Relaxed crystal structures

La2GaO2Cl (Cmcm), relaxed in r2SCAN+rVV10:
{"group": "Cmcm", "cell": {"a": 4.062, "b": 28.495, "c": 4.208}, "sites": [["La", "4c", 0, 0.4114, 0.25], ["La", "4c", 0, 0.172, 0.25], ["Ga", "4c", 0, 0.0187, 0.25], ["O", "4c", 0, 0.869, 0.25], ["O", "4c", 0, 0.629, 0.25], ["Cl", "4c", 0, 0.2814, 0.25]]}

La2GaO2Cl (P4/nmm), relaxed in r2SCAN+rVV10:
{"group": "P4/nmm", "origin": 2, "cell": {"a": 4.079, "c": 15.019}, "sites": [["La", "2c", 0.25, 0.25, 0.1884], ["La", "2c", 0.25, 0.25, 0.6496], ["Ga", "2a", 0.75, 0.25, 0], ["O", "4f", 0.75, 0.25, 0.2684], ["Cl", "2c", 0.25, 0.25, 0.4393]]}

La5Ga2Si2O4Cl2 (P-4m2), relaxed in r2SCAN+rVV10:
{"group": "P-4m2", "cell": {"a": 4.14, "c": 17.962}, "sites": [["La", "1a", 0, 0, 0], ["La", "2g", 0, 0.5, 0.7559], ["La", "2g", 0, 0.5, 0.3765], ["Ga", "2f", 0.5, 0.5, 0.0734], ["Si", "2g", 0, 0.5, 0.1402], ["O", "2e", 0, 0, 0.3104], ["O", "2f", 0.5, 0.5, 0.3097], ["Cl", "2g", 0, 0.5, 0.5499]]}

La3Ga2O2Br (I-4m2), relaxed in r2SCAN+rVV10:
{"group": "I-4m2", "cell": {"a": 4.233, "c": 40.02}, "sites": [["La", "4f", 0, 0.5, 0.0285], ["La", "4e", 0, 0, 0.3679], ["La", "4e", 0, 0, 0.1892], ["Ga", "4f", 0, 0.5, 0.9449], ["Ga", "4e", 0, 0, 0.0861], ["O", "4f", 0, 0.5, 0.1605], ["O", "4f", 0, 0.5, 0.8397], ["Br", "4e", 0, 0, 0.2744]]}

La2GaOBrF (Cmcm), relaxed in r2SCAN+rVV10:
{"group": "Cmcm", "cell": {"a": 4.227, "b": 28.665, "c": 4.116}, "sites": [["La", "4c", 0, 0.4291, 0.25], ["La", "4c", 0, 0.1635, 0.25], ["Ga", "4c", 0, 0.022, 0.25], ["O", "4c", 0, 0.874, 0.25], ["F", "4c", 0, 0.6245, 0.25], ["Br", "4c", 0, 0.2849, 0.25]]}

La4Ga3Si3ClF (R3m), relaxed in r2SCAN+rVV10:
{"group": "R3m", "cell": {"a": 4.114, "c": 55.409}, "sites": [["La", "3a", 0, 0, 0], ["La", "3a", 0, 0, 0.0837], ["La", "3a", 0, 0, 0.1658], ["La", "3a", 0, 0, 0.2451], ["Ga", "3a", 0, 0, 0.3801], ["Ga", "3a", 0, 0, 0.7873], ["Ga", "3a", 0, 0, 0.8701], ["Si", "3a", 0, 0, 0.7026], ["Si", "3a", 0, 0, 0.4612], ["Si", "3a", 0, 0, 0.5424], ["Cl", "3a", 0, 0, 0.9447], ["F", "3a", 0, 0, 0.3173]]}

La5Ni2Ga2Si4ClF (R3m), relaxed in r2SCAN+rVV10:
{"group": "R3m", "cell": {"a": 4.076, "c": 68.009}, "sites": [["La", "3a", 0, 0, 0], ["La", "3a", 0, 0, 0.0698], ["La", "3a", 0, 0, 0.132], ["La", "3a", 0, 0, 0.1944], ["La", "3a", 0, 0, 0.2611], ["Ga", "3a", 0, 0, 0.3724], ["Ga", "3a", 0, 0, 0.8925], ["Ni", "3a", 0, 0, 0.7665], ["Ni", "3a", 0, 0, 0.4972], ["Si", "3a", 0, 0, 0.6961], ["Si", "3a", 0, 0, 0.4339], ["Si", "3a", 0, 0, 0.8302], ["Si", "3a", 0, 0, 0.5649], ["Cl", "3a", 0, 0, 0.9549], ["F", "3a", 0, 0, 0.3206]]}

La5Ni3Ga2Si3BrF (R3m), relaxed in r2SCAN+rVV10:
{"group": "R3m", "cell": {"a": 4.124, "c": 67.032}, "sites": [["La", "3a", 0, 0, 0], ["La", "3a", 0, 0, 0.0696], ["La", "3a", 0, 0, 0.132], ["La", "3a", 0, 0, 0.1945], ["La", "3a", 0, 0, 0.2543], ["Ga", "3a", 0, 0, 0.3714], ["Ga", "3a", 0, 0, 0.6975], ["Ni", "3a", 0, 0, 0.7669], ["Ni", "3a", 0, 0, 0.4966], ["Ni", "3a", 0, 0, 0.8929], ["Si", "3a", 0, 0, 0.4332], ["Si", "3a", 0, 0, 0.8299], ["Si", "3a", 0, 0, 0.5599], ["Br", "3a", 0, 0, 0.9524], ["F", "3a", 0, 0, 0.3216]]}

La5Ni3Ga2Si3IF (R3m), relaxed in r2SCAN+rVV10:
{"group": "R3m", "cell": {"a": 4.126, "c": 68.656}, "sites": [["La", "3a", 0, 0, 0], ["La", "3a", 0, 0, 0.0602], ["La", "3a", 0, 0, 0.1223], ["La", "3a", 0, 0, 0.1825], ["La", "3a", 0, 0, 0.2488], ["Ga", "3a", 0, 0, 0.8822], ["Ga", "3a", 0, 0, 0.5534], ["Ni", "3a", 0, 0, 0.3638], ["Ni", "3a", 0, 0, 0.7581], ["Ni", "3a", 0, 0, 0.4866], ["Si", "3a", 0, 0, 0.6959], ["Si", "3a", 0, 0, 0.4249], ["Si", "3a", 0, 0, 0.82], ["I", "3a", 0, 0, 0.9488], ["F", "3a", 0, 0, 0.3213]]}

La5Ni3Ga2Si3BrF (R3m), relaxed in r2SCAN:
{"group": "R3m", "cell": {"a": 4.129, "c": 67.757}, "sites": [["La", "3a", 0, 0, 0], ["La", "3a", 0, 0, 0.0613], ["La", "3a", 0, 0, 0.1246], ["La", "3a", 0, 0, 0.1862], ["La", "3a", 0, 0, 0.2538], ["Ga", "3a", 0, 0, 0.8863], ["Ga", "3a", 0, 0, 0.5583], ["Ni", "3a", 0, 0, 0.3644], ["Ni", "3a", 0, 0, 0.7598], ["Ni", "3a", 0, 0, 0.4899], ["Si", "3a", 0, 0, 0.6964], ["Si", "3a", 0, 0, 0.4266], ["Si", "3a", 0, 0, 0.823], ["Br", "3a", 0, 0, 0.9507], ["F", "3a", 0, 0, 0.321]]}

La5Ni2PtGa2Si3BrF (R3m), relaxed in r2SCAN+rVV10:
{"group": "R3m", "cell": {"a": 4.148, "c": 67.438}, "sites": [["La", "3a", 0, 0, 0], ["La", "3a", 0, 0, 0.0649], ["La", "3a", 0, 0, 0.1267], ["La", "3a", 0, 0, 0.1879], ["La", "3a", 0, 0, 0.2552], ["Ga", "3a", 0, 0, 0.8879], ["Ga", "3a", 0, 0, 0.5597], ["Pt", "3a", 0, 0, 0.3669], ["Ni", "3a", 0, 0, 0.7624], ["Ni", "3a", 0, 0, 0.4916], ["Si", "3a", 0, 0, 0.697], ["Si", "3a", 0, 0, 0.4293], ["Si", "3a", 0, 0, 0.8251], ["Br", "3a", 0, 0, 0.9518], ["F", "3a", 0, 0, 0.3209]]}

La5Ni2PtGa2Si3BrF (P-3m1), relaxed in r2SCAN+rVV10:
{"group": "P-3m1", "cell": {"a": 4.165, "c": 44.79}, "sites": [["La", "2d", "1/3", "2/3", 0.0404], ["La", "2d", "1/3", "2/3", 0.1359], ["La", "2d", "1/3", "2/3", 0.2289], ["La", "2d", "1/3", "2/3", 0.3209], ["La", "2d", "1/3", "2/3", 0.4231], ["Ga", "2d", "1/3", "2/3", 0.628], ["Ga", "2c", 0, 0, 0.3775], ["Pt", "2d", "1/3", "2/3", 0.9117], ["Ni", "2c", 0, 0, 0.1821], ["Ni", "2d", "1/3", "2/3", 0.7238], ["Si", "2c", 0, 0, 0.0842], ["Si", "2d", "1/3", "2/3", 0.818], ["Si", "2c", 0, 0, 0.2763], ["Br", "2d", "1/3", "2/3", 0.5343], ["F", "2d", "1/3", "2/3", 0.9845]]}

La5Ni2PtGa2Si3BrF (P3m1), relaxed in r2SCAN+rVV10:
{"group": "P3m1", "cell": {"a": 4.172, "c": 21.836}, "sites": [["La", "1a", 0, 0, 0], ["La", "1a", 0, 0, 0.2136], ["La", "1a", 0, 0, 0.4022], ["La", "1a", 0, 0, 0.5894], ["La", "1a", 0, 0, 0.7804], ["Ga", "1c", "2/3", "1/3", 0.0957], ["Ga", "1b", "1/3", "2/3", 0.1183], ["Ni", "1c", "2/3", "1/3", 0.3066], ["Ni", "1b", "1/3", "2/3", 0.4958], ["Pt", "1c", "2/3", "1/3", 0.6883], ["Si", "1b", "1/3", "2/3", 0.3046], ["Si", "1c", "2/3", "1/3", 0.4969], ["Si", "1b", "1/3", "2/3", 0.6953], ["Br", "1c", "2/3", "1/3", 0.8791], ["F", "1b", "1/3", "2/3", 0.9714]]}

La5Ni2PtGa2Si3BrF (P3m1), relaxed in r2SCAN+rVV10:
{"group": "P3m1", "cell": {"a": 4.141, "c": 22.138}, "sites": [["La", "1a", 0, 0, 0], ["La", "1a", 0, 0, 0.2004], ["La", "1a", 0, 0, 0.3896], ["La", "1a", 0, 0, 0.5765], ["La", "1a", 0, 0, 0.7811], ["Ga", "1c", "2/3", "1/3", 0.6778], ["Ga", "1b", "1/3", "2/3", 0.6936], ["Ni", "1c", "2/3", "1/3", 0.2944], ["Ni", "1b", "1/3", "2/3", 0.4854], ["Pt", "1b", "1/3", "2/3", 0.1054], ["Si", "1c", "2/3", "1/3", 0.0939], ["Si", "1b", "1/3", "2/3", 0.2951], ["Si", "1c", "2/3", "1/3", 0.4862], ["Br", "1c", "2/3", "1/3", 0.875], ["F", "1b", "1/3", "2/3", 0.9677]]}
